Relaxed surfaces of Sc3Al5O12 (Ia-3d)

Miller indices refer to the conventional cell with roughly a = 11.7 Å. A slab's termination, or an adsorbate's site, needn't be the most stable one. Unless it was free, the lattice is the bulk crystal's, which may come from another functional.

A (510) slab (100 Al, 240 O and 60 Sc atoms), relaxed in r2SCAN with the first 167 atoms held:
400
Lattice="11.6707 0 0 -5.8353 29.7545 0 0 0 27.8909" pbc="T T F"
O 0.319 24.488 11.568
O 1.76 29.299 11.554
O -2.279 11.945 11.709
Al 2.918 13.733 11.742
Al 8.753 13.733 11.742
Al 0 28.61 11.742
Al 5.835 28.61 11.742
O 8.115 15.521 11.774
O 5.517 2.977 11.915
O -1.76 27.922 11.929
Al 0 15.163 12.028
Sc 5.835 15.163 12.028
Sc -2.918 22.602 12.028
Al 2.918 22.602 12.028
O 6.154 26.759 12.022
O 8.434 7.04 12.197
O 0.638 10.332 12.242
O -2.279 17.792 12.228
O 6.993 19.267 12.197
O -3.236 24.896 12.18
O -4.076 29.174 12.179
Sc 1.459 1.717 12.314
Al 4.377 1.717 12.314
Sc 7.294 1.717 12.314
Al 10.212 1.717 12.314
O 6.993 13.295 12.305
O 1.158 19.893 12.322
O -0.638 22.23 12.26
O 1.76 4.014 12.448
O 2.599 8.292 12.448
O 5.197 10.957 12.367
O 1.158 13.92 12.43
O 3.556 15.396 12.399
O 6.474 22.856 12.385
O 2.599 26.148 12.43
O 0.319 6.428 12.605
Sc 2.918 10.586 12.6
Al 8.753 10.586 12.6
Sc 0 18.024 12.6
Al 5.835 18.024 12.6
O 5.517 0.456 12.713
O 4.076 5.266 12.699
Al 0 4.578 12.886
Al 5.835 4.578 12.886
O 2.279 17.667 12.853
Al -2.918 19.455 12.886
Al 2.918 19.455 12.886
O 3.556 21.243 12.918
O 7.595 3.889 13.073
O 6.154 8.699 13.059
O -0.319 2.727 13.167
Al 0 20.885 13.172
Sc 5.835 20.885 13.172
Al -2.918 28.324 13.172
Sc 2.918 28.324 13.172
O 9.072 0.863 13.324
O 9.911 5.141 13.324
O 3.236 12.762 13.342
O 4.677 24.989 13.342
O -0.638 16.054 13.387
O 4.677 19.017 13.449
O 2.279 23.514 13.373
O 0.638 27.952 13.404
Sc -1.459 7.439 13.458
Al 1.459 7.439 13.458
Sc 4.377 7.439 13.458
Al 7.294 7.439 13.458
O 6.474 16.679 13.512
O -3.556 21.118 13.544
O -1.158 25.615 13.467
O 5.197 28.578 13.529
O 3.236 2.116 13.574
O -1.76 9.736 13.593
O -2.599 14.014 13.592
O -1.158 19.642 13.574
O -0.319 12.15 13.749
Sc -2.918 16.308 13.744
Al 2.918 16.308 13.744
Sc 0 23.746 13.744
Al 5.835 23.746 13.744
O 7.595 10.988 13.843
O 6.154 6.178 13.857
Al 0 10.3 14.03
Al 5.835 10.3 14.03
O -2.279 23.389 13.998
Al -2.918 25.177 14.03
Al 2.918 25.177 14.03
O -3.556 26.965 14.063
O 4.076 9.611 14.218
O 5.517 14.421 14.204
Sc 2.918 4.292 14.316
Al 8.753 4.292 14.316
O 0.319 8.449 14.311
Al 0 26.607 14.316
Sc 5.835 26.607 14.316
O 1.158 0.957 14.486
O 5.197 3.92 14.549
O 2.599 6.586 14.468
O 1.76 10.863 14.468
O -3.236 18.484 14.486
O 0.638 21.776 14.531
O -2.279 29.236 14.517
O 6.993 1.582 14.611
Al -1.459 13.161 14.603
Sc 1.459 13.161 14.603
Al 4.377 13.161 14.603
Sc 7.294 13.161 14.603
O -4.677 24.739 14.594
O 0.638 4.545 14.674
O 8.434 7.838 14.719
O 1.76 15.458 14.737
O 2.599 19.736 14.737
O 5.197 22.401 14.656
O 1.158 25.364 14.719
O 3.556 26.84 14.688
O 0.319 17.872 14.894
Al -2.918 22.03 14.889
Sc 2.918 22.03 14.889
Sc 0 29.468 14.889
Al 5.835 29.468 14.889
O 5.517 11.9 15.001
O 4.076 16.71 14.987
O 2.279 29.111 15.142
Al 2.918 1.144 15.175
Al 8.753 1.144 15.175
O 9.391 2.932 15.207
Al 0 16.022 15.175
Al 5.835 16.022 15.175
O 6.154 20.143 15.348
O 7.595 15.333 15.362
Sc 0 2.575 15.461
Al 5.835 2.575 15.461
Al 2.918 10.014 15.461
Sc 8.753 10.014 15.461
O -0.319 14.171 15.456
O -1.158 6.679 15.631
O 9.072 12.308 15.613
O -1.76 16.585 15.613
O 3.236 24.206 15.631
O 10.513 0.707 15.738
O 8.115 5.204 15.661
O 6.474 9.642 15.693
Sc -1.459 18.883 15.747
Al 1.459 18.883 15.747
Sc 4.377 18.883 15.747
Al 7.294 18.883 15.747
O -0.638 27.498 15.676
O 2.279 2.807 15.832
O 4.677 7.304 15.756
O -0.638 10.267 15.818
O -5.197 28.123 15.801
O 4.677 1.332 15.863
O 3.236 13.56 15.863
O -1.76 21.18 15.881
O -2.599 25.458 15.881
Al 0 5.436 16.033
Sc 5.835 5.436 16.033
O -0.319 23.594 16.038
Sc -2.918 27.752 16.033
Al 2.918 27.752 16.033
O 6.154 17.622 16.146
O -4.076 22.432 16.132
O 3.556 5.078 16.287
Al 2.918 6.866 16.319
Al 8.753 6.866 16.319
Al 0 21.744 16.319
Al 5.835 21.744 16.319
O 2.873 14.148 7.74
O 8.727 14.846 7.724
O 3.68 24.548 7.718
O 1.322 26.204 7.65
O 5.022 29.083 7.737
Sc 2.941 29.324 7.698
O 0.871 29.589 7.734
O -4.619 26.564 7.791
Al 0.293 24.891 8.042
O -1.85 11.618 8.074
O 6.022 13.459 8.079
O -3.595 24.226 8.219
Sc 5.786 24.647 8.262
O -1.198 25.659 8.276
O 4.041 11.254 8.397
Al -2.987 26.034 8.368
Al 2.993 26.039 8.437
O -2.109 27.93 8.424
O 1.327 10.691 8.515
O 0.335 15.7 8.52
Al 5.879 27.678 8.462
Al -0.165 11.512 8.568
Al 5.503 11.954 8.587
Sc -0.147 27.749 8.592
O 4.584 2.037 8.726
O -0.275 5.213 8.663
Al 7.393 14.417 8.689
O 5.54 5.448 8.846
Al 9.694 5.466 8.776
Al 1.515 14.423 8.755
O -2.766 20.98 8.78
O 0.859 23.537 8.841
O 2.132 0.661 8.852
Al 5.898 0.893 8.918
O 10.527 2.492 8.903
Sc -1.442 14.644 8.873
Sc 4.277 14.769 8.876
O 5.23 22.85 8.891
O 2.59 27.867 8.921
O 3.083 20.94 9.018
O 4.725 26.449 8.978
O 4.184 16.736 9.058
Al -2.968 22.8 9.083
Sc 3.114 23.013 9.083
Sc 0.166 0.745 9.191
O 0.253 13.148 9.175
O 5.59 19.108 9.207
O 9.07 0.56 9.383
O 8.64 4.274 9.392
O 1.615 18.056 9.4
O 9.491 6.959 9.51
Al 2.73 10.959 9.467
Al 2.957 2.145 9.561
O 7.033 2.134 9.584
Al 8.833 2.397 9.554
Al -0.103 3.708 9.629
O 6.378 15.544 9.576
Al 0.016 17.171 9.58
Al 5.859 17.336 9.599
Sc 5.516 3.713 9.678
Sc 8.831 11.449 9.717
O -0.147 21.233 9.685
O -1.666 16.399 9.787
O 8.345 13.436 9.917
O 7.594 17.95 9.944
Al 4.337 20.089 9.897
Al -1.543 20.252 9.867
O -5.193 28.542 9.916
O 1.203 2.646 10.021
O 6.966 7.912 10.027
O 6.406 11.307 9.965
Sc 1.46 20.023 10.033
O 2.643 25.332 10.019
Sc -2.901 28.866 10.002
O -0.496 29.353 10.027
Al 5.915 6.497 10.134
O 1.133 8.36 10.133
O -0.766 10.793 10.131
Sc 7.255 20.079 10.099
O -3.126 26.411 10.149
O 3.55 3.787 10.17
O 2.519 14.767 10.21
O -0.642 18.771 10.173
O -4.132 22.371 10.321
O -1.729 23.461 10.266
Al 2.916 28.865 10.327
O 6.133 24.734 10.373
Sc 0.137 6.605 10.454
O 3.521 9.669 10.523
Al 0.075 22.846 10.461
O 2.202 6.232 10.596
Sc 2.879 17.075 10.588
Al 5.812 22.84 10.622
Al 2.836 7.954 10.699
Al 8.693 8.028 10.704
O 0.281 26.974 10.68
Al -2.94 16.958 10.785
O 1.777 22.258 10.832
Sc 5.761 9.304 10.941
Al 0 9.431 10.886
O 4.648 7.473 11.012
O 2.363 11.992 11.007
O 4.722 13.538 10.993
O 5.456 21.021 10.953
O 3.21 1.263 11.119
O -0.668 4.613 11.085
O 3.311 19.206 11.057
O 4.108 23.478 11.113
O 8.195 9.717 11.167
O 0.604 16.572 11.221
Al -4.375 25.739 11.157
Al 1.449 25.739 11.177
Sc 4.386 25.661 11.181
O 9.008 2.577 11.348
O 6.568 5.251 11.251
O -1.146 14.103 11.28
O 5.244 17.078 11.312
O -2.579 20.416 11.318
Sc -1.473 25.665 11.256
O 4.08 28.116 11.349
O 11.352 0.737 11.404
Al 2.911 4.841 11.366
O -1.173 8.211 11.378
Sc 0.013 12.333 11.426
Al 5.857 12.285 11.409
Sc 8.638 4.819 11.515
O 2.415 8.607 16.347
Sc 2.911 15.673 16.454
Al -2.925 15.75 16.566
O 5.24 25.781 16.571
O 6.479 3.511 16.747
Al 5.746 8.349 16.654
O 0.251 19.762 16.7
O 4.123 21.108 16.701
O 1.712 22.092 16.678
Sc 1.413 24.637 16.744
O 2.612 0.194 16.847
Sc -4.426 24.469 16.756
O -0.452 4.005 16.887
O 1.234 6.348 16.89
O 3.361 11.033 16.853
O 2.657 18.05 16.897
O 1.734 26.798 16.944
O 8.202 1.231 16.973
Sc -0.147 8.189 16.985
O 9.465 8.58 17.019
O 5.177 15.39 16.965
O -3.173 19.093 16.984
Al 4.29 24.337 17.029
Al -1.495 24.587 16.984
Al 2.921 3.725 17.133
O 7.17 7.497 17.14
Sc 5.695 11.144 17.071
O 6.969 12.96 17.115
O 0.569 15.935 17.076
O 1.163 12.558 17.211
O 5.649 23.322 17.228
O 4.197 28.234 17.239
Al 0.031 11.092 17.282
Al 8.691 12.324 17.339
Al 5.709 27.356 17.287
Al 2.989 12.743 17.441
Al 0.029 27.317 17.364
Sc 8.623 3.885 17.542
O -2.512 14.259 17.49
O 7.952 10.667 17.567
Sc -0.326 13.976 17.608
O -0.277 25.583 17.746
O 0.183 29.113 17.687
Sc -2.774 21.732 17.804
O 9.23 5.911 17.917
O 5.007 9.382 17.876
Al 5.803 14.004 17.941
Al 2.928 21.802 17.864
O -2.729 23.74 17.91
O -4.49 26.296 17.931
Sc 9.898 0.667 18.022
Sc 4.439 0.782 17.996
O -1.274 12.133 17.965
O 8.334 16.661 18.044
O -2.063 27.729 18.029
O 0.289 1.572 18.124
O 5.315 5.368 18.094
Al 8.146 8.914 18.147
O 0.911 9.833 18.1
O 4.955 18.956 18.057
O 6.83 21.188 18.131
O -0.585 21.815 18.087
O 4.127 3.034 18.221
Sc 2.917 9.224 18.169
O 4.625 12.737 18.195
O 3.102 23.603 18.167
Al 1.599 0.487 18.296
Al 7.264 0.546 18.323
O 2.672 14.582 18.318
Sc 5.992 16.914 18.256
Al 5.938 3.595 18.433
O 1.688 3.78 18.391
Al -0.234 3.303 18.499
O 3.165 7.222 18.455
O -1.039 18.032 18.509
Al 3.242 18.681 18.497
O 9.796 2.696 18.612
Al -0.027 16.635 18.631
Al -2.773 18.559 18.615
Al 6.319 19.751 18.743
Sc -0.192 20.111 18.739
Al -3.578 27.467 18.742
O 6.037 1.725 18.813
O -0.153 7.269 18.849
O 2.436 20.232 18.826
O -4.839 28.641 18.757
Sc 1.382 5.903 18.97
O 7.409 4.232 19.098
O 6.636 15.004 19.16
Sc 8.7 15.142 19.22
O 3.982 17.058 19.193
O -2.19 20.148 19.191
O 8.585 0.014 19.256
O -0.929 15.225 19.25
Al 2.686 15.947 19.348
O 2.862 1.074 19.402
Al 10.232 6.091 19.411
Al 4.407 6.168 19.397
O 7.201 18.412 19.363
O -0.203 4.773 19.561
O 1.361 16.953 19.633
O 7.861 8.388 19.675
Sc 2.913 3.134 19.803
Sc 7.446 6.4 19.847
O 3.106 5.089 20.07
O 5.575 6.635 20.514
O 9.154 6.142 20.713

A (411) slab (80 Al, 192 O and 48 Sc atoms), relaxed in r2SCAN with the first 137 atoms held:
320
Lattice="16.5048 0 0 -8.2524 17.506 0 0 0 28.1622" pbc="T T F"
O 9.722 0.225 11.726
O -3.333 8.233 11.802
O 0.226 10.75 11.802
O 5.822 15.23 11.857
Al 2.063 3.404 11.98
Al 10.316 3.404 11.98
Sc 2.063 12.157 11.98
Sc 10.316 12.157 11.98
O 5.822 9.084 12.103
O 1.47 6.583 12.234
O 0.226 13.564 12.159
O -3.333 16.081 12.158
Sc 3.095 0 12.324
Al 11.347 0 12.324
Sc 1.032 8.753 12.324
Al 9.284 8.753 12.324
O 8.929 13.989 12.309
O -2.657 10.899 12.406
O 3.107 15.761 12.384
O -0.793 16.774 12.403
O 13.055 5.662 12.46
O 1.696 1.826 12.632
O -1.019 2.571 12.556
O 4.352 6.087 12.61
O 14.809 0.119 12.704
Al 0 0.973 12.668
Al 8.252 0.973 12.668
Al -4.126 9.726 12.668
Al 4.126 9.726 12.668
O 3.9 13.364 12.726
O -7.234 16.88 12.78
O 9.045 2.678 12.933
O 10.909 8.552 12.93
O -4.803 13.789 12.876
Al 5.158 1.945 13.012
Sc 13.41 1.945 13.012
O 5.145 3.69 12.952
O -0.677 5.462 13.027
Al -1.032 10.698 13.012
Sc 7.221 10.698 13.012
O 6.783 12.868 13.102
O 11.586 3.37 13.178
O 8.026 5.887 13.177
O 2.431 10.367 13.233
Sc -2.063 7.294 13.356
Sc 6.189 7.294 13.356
Al -2.063 16.047 13.356
Al 6.189 16.047 13.356
O 2.431 4.222 13.479
O 8.026 8.701 13.534
O -4.919 11.218 13.534
O 6.783 1.72 13.609
Al -1.032 3.89 13.7
Sc 7.221 3.89 13.7
O -0.677 9.126 13.684
Sc -3.095 12.643 13.7
Al 5.158 12.643 13.7
O 11.702 0.8 13.835
O 10.909 6.036 13.781
O 5.145 10.898 13.76
O 9.045 11.911 13.779
O 1.019 15.214 13.931
O 3.9 1.225 13.985
Al 4.126 4.863 14.043
Al 12.379 4.863 14.043
Al 0 13.616 14.043
Al 8.252 13.616 14.043
O -1.696 14.47 14.007
O 4.352 8.501 14.101
O 1.696 12.762 14.08
O -1.019 12.017 14.155
O 13.848 3.689 14.306
O -3.449 8.926 14.252
O 7.46 15.321 14.308
O -5.145 16.333 14.327
O 8.929 0.599 14.402
Sc 1.032 5.835 14.387
Al 9.284 5.835 14.387
Al -5.158 14.588 14.387
Sc 3.095 14.588 14.387
O 1.47 8.005 14.477
O 0.226 1.024 14.553
O 5.822 5.504 14.608
O 4.919 16.014 14.553
Sc 2.063 2.431 14.731
Sc 10.316 2.431 14.731
Al 2.063 11.184 14.731
Al 10.316 11.184 14.731
O 0.226 3.839 14.91
O 13.171 6.355 14.909
O -2.431 16.865 14.854
O 9.722 14.364 14.985
O 8.929 4.264 15.06
O 3.107 6.036 15.135
Al 3.095 7.78 15.075
Sc 11.347 7.78 15.075
Sc -7.221 16.533 15.075
Al 1.032 16.533 15.075
O 13.848 1.173 15.157
O -0.793 7.048 15.154
O 4.803 13.443 15.211
O 7.234 10.351 15.307
Al 4.126 0 15.419
Al 12.379 0 15.419
Al 0 8.753 15.419
Al 8.252 8.753 15.419
O 9.948 9.607 15.383
O -3.9 13.868 15.361
O 3.9 3.638 15.477
O 9.271 7.155 15.531
O 6.557 7.899 15.455
O 11.702 4.063 15.627
O 0.793 10.458 15.683
O -3.107 11.47 15.702
O 2.657 16.333 15.681
Sc 7.221 0.973 15.763
Al 15.473 0.973 15.763
Al -3.095 9.726 15.763
Sc 5.158 9.726 15.763
O 7.576 13.242 15.778
O 6.783 3.142 15.853
O 3.333 11.151 15.928
O -0.226 13.667 15.928
O 2.431 0.641 15.984
Al -2.063 6.322 16.107
Al 6.189 6.322 16.107
Sc -2.063 15.075 16.107
Sc 6.189 15.075 16.107
O 10.683 12.002 16.229
O 11.586 1.492 16.285
O -0.226 16.482 16.285
O -1.47 9.501 16.36
O 7.576 16.907 16.435
Al 5.158 2.918 16.45
Sc 13.41 2.918 16.45
Sc -1.032 11.671 16.45
Al 7.221 11.671 16.45
O 7.337 7.846 7.354
O 13.147 5.842 7.451
O -0.536 7.995 7.646
Al 13.241 4.144 7.749
O 5.123 5.896 7.82
O -1.613 3.982 8.138
Al 6.737 6.399 8.083
Sc -2.19 9.26 8.081
Sc 6.273 9.382 8.131
O 10.381 6.077 8.211
O 2.694 7.989 8.158
O 11.968 3.261 8.38
Sc -1.35 6.063 8.413
O -3.77 10.392 8.449
Al 0.975 7.846 8.581
Al 12.042 6.665 8.661
Al 4.003 6.941 8.654
O 4.869 10.684 8.704
O 11.406 0.737 8.834
O 0.953 2.834 8.771
O 8.683 2.93 9.012
O 0.698 6.124 9.023
Sc 9.23 7.745 8.972
O 9.591 9.989 8.955
O -2.702 7.587 9.093
Sc 10.26 4.256 9.17
Al 3.15 16.567 9.179
O 7.915 6 9.284
O 5.185 8.094 9.271
O 11.268 8.12 9.325
O 14.179 1.222 9.369
Sc 1.827 4.501 9.376
Al 11.302 9.887 9.363
O 3.034 0.992 9.456
Al 1.379 1.346 9.517
O 5.576 3.064 9.589
O 1.496 16.411 9.558
O 7.456 9.116 9.707
Sc 2.931 9.894 9.673
O 1.691 11.378 9.747
Sc 9.565 1.019 9.814
Al 12.463 1.876 9.829
O -1.518 9.766 9.835
O 4.523 15.825 9.796
Sc -1.171 2.671 9.934
O 0.973 9.009 9.899
O -1.099 12.221 9.853
Al 7.274 2.882 10.045
Al 4.216 2.091 10.086
O 12.144 5.611 10.083
O 3.446 5.986 10.057
Al 0.037 10.794 10.052
Al 8.418 10.787 10.127
Al 5.167 11.648 10.188
O -1.048 15.274 10.228
O 8.93 12.456 10.292
O 5.288 13.346 10.269
O -1.484 5.388 10.362
Sc -3.214 11.799 10.414
O -4.721 13.072 10.411
O 7.899 15.634 10.418
O 10.797 2.576 10.523
O 0.095 1.029 10.61
Al -2.078 8.289 10.623
Sc 6.222 16.868 10.578
O 7.55 1.242 10.715
O 3.278 3.471 10.706
Al 6.245 8.264 10.665
O 13.471 3.166 10.826
O 6.772 11.302 10.819
O 2.45 13.93 10.799
Sc -1.854 16.921 10.793
Al -1.037 13.647 10.892
Al 13.455 4.879 10.971
O -4.792 10.462 10.995
Sc 7.276 13.564 11.03
O 0.838 4.296 11.055
Sc 5.215 4.781 11.139
O 9.234 7.426 11.129
O -5.55 15.794 11.087
O 9.827 4.937 11.204
O 3.903 10.93 11.2
Al 4.18 14.493 11.22
O 12.581 0.753 11.339
O 7.195 4.176 11.293
Al 8.173 5.811 11.25
O 6.475 6.645 11.283
Al -0.056 5.877 11.418
Al -4.237 14.518 11.396
O 4.79 1.152 11.454
O -0.753 7.589 11.514
O 3.123 8.54 11.507
Sc 1.249 15.354 11.503
Al -7.247 15.567 11.55
Al 3.095 6.804 11.632
O -2.625 13.471 11.622
O 9.006 10.324 11.733
Sc 11.347 6.759 11.802
O 5.205 1.193 16.296
O 3.412 8.71 16.543
O 9.16 2.308 16.625
O 12.126 8.888 16.612
O 2.683 13.827 16.566
Al -0.097 3.842 16.716
Al 8.265 3.943 16.709
O -1.828 4.667 16.656
Al -4.068 12.595 16.826
O -3.866 16.221 16.753
O 15.384 2.329 16.851
O 1.575 2.976 16.925
O 7.507 5.578 16.884
Al 4.104 12.68 16.862
O 0.714 5.478 16.959
O 5.622 11.402 17.029
O 4.793 16.565 16.965
O 4.805 6.511 17.116
Sc 3.362 4.907 17.229
O 0.606 8.376 17.184
Sc 9.487 13.527 17.183
Al 1.037 13.738 17.217
Al 11.197 4.588 17.317
O 8.383 8.836 17.291
O -6.672 15.659 17.317
O 11.482 6.332 17.393
O -2.356 13.19 17.386
O -2.421 7.248 17.544
Sc 10.114 10.058 17.489
Sc 2.237 10.387 17.534
Al 10.552 1.759 17.65
O 8.502 11.563 17.59
Al 2.099 1.395 17.675
O 5.126 13.968 17.73
Sc 3.012 15.999 17.658
O 9.528 4.627 17.808
O 0.742 12.036 17.79
O 4.764 3.843 17.853
Sc 9.039 6.645 17.864
O -5.069 13.749 17.87
O 7.173 0.593 17.988
Al 1.017 6.844 17.999
Al 3.974 7.796 18.039
Al 12.357 7.753 18.038
Al -4.969 15.54 17.967
Al 8.447 16.591 17.978
O 11.786 3.114 18.091
Al -0.029 16.637 18.057
O 10.12 0.13 18.235
O 5.501 8.898 18.217
O -4.297 11.262 18.235
O 1.141 15.188 18.19
O -1.529 15.537 18.273
Sc 5.127 0.059 18.396
O 3.619 1.24 18.447
O 2.687 6.552 18.412
Sc -1.374 8.698 18.428
O 3.569 11.668 18.391
O 7.402 15.234 18.395
O 0.8 0.567 18.49
O 10.783 8.49 18.734
Al 7.255 8.664 18.713
O -1.478 10.811 18.813
Al 6.395 13.98 18.867
Sc 5.325 10.856 19.008
Al -1.992 14.024 19.037
O 2.991 9.013 19.114
O 7.879 7.18 19.265
O -3.318 8.797 19.296
O 9.302 13.188 19.336
O -4.115 16.058 19.338
Al 8.347 11.611 19.405
Al -0.023 11.741 19.391
O 0.267 7.619 19.521
Al -2.985 11.421 19.524
O 7.264 10.166 19.612
O 10.019 10.768 19.594
O 6.63 12.495 19.642
Sc -5.303 12.603 19.709
Al 11.597 9.705 19.753
O -0.633 13.25 19.832
Al 1.445 8.851 19.852
O -3.288 13.141 19.871
O 0.888 10.425 20.051
O -4.148 10.903 20.761
